Relaxed structures from a DFT study of gaseous MoH(CO)3; name: tricarbonylhydridomolybdenum

They can include metastable forms and fragments. An ion may have rearranged or come apart. Learned potentials proposed many of the starting structures.

The neutral form of MoH(CO)3 (3 C, 1 H, 1 Mo and 3 O atoms, doublet), relaxed in ωB97X-D3(BJ):
8
pbc="F F F"
Mo -0.858 -0.488 0.367
H -2.424 0.01 -0.292
C 0.333 0.52 1.567
O 1.003 1.183 2.218
C -0.278 0.821 -0.915
O 0.088 1.601 -1.67
C 0.645 -1.542 -0.376
O 1.492 -2.106 -0.9

The cation of MoH(CO)3 (3 C, 1 H, 1 Mo and 3 O atoms, charge +1, singlet), relaxed in ωB97X-D3(BJ):
8
pbc="F F F"
Mo -0.214 0.115 -1.213
H 1.343 0.265 -0.683
C 0.233 1.596 0.001
O 0.488 2.442 0.706
C -1.47 -0.235 0.27
O -2.17 -0.435 1.135
C 0.648 -1.432 -0.358
O 1.141 -2.317 0.142

The anion of MoH(CO)3 (3 C, 1 H, 1 Mo and 3 O atoms, charge -1, singlet), relaxed in ωB97X-D3(BJ):
8
pbc="F F F"
Mo -0.943 -0.166 0.047
H -2.825 -0.497 0.151
C 0.261 0.43 1.397
O 1.003 0.798 2.222
C 0.027 1.054 -1.048
O 0.631 1.801 -1.715
C 0.482 -1.35 -0.393
O 1.364 -2.07 -0.661
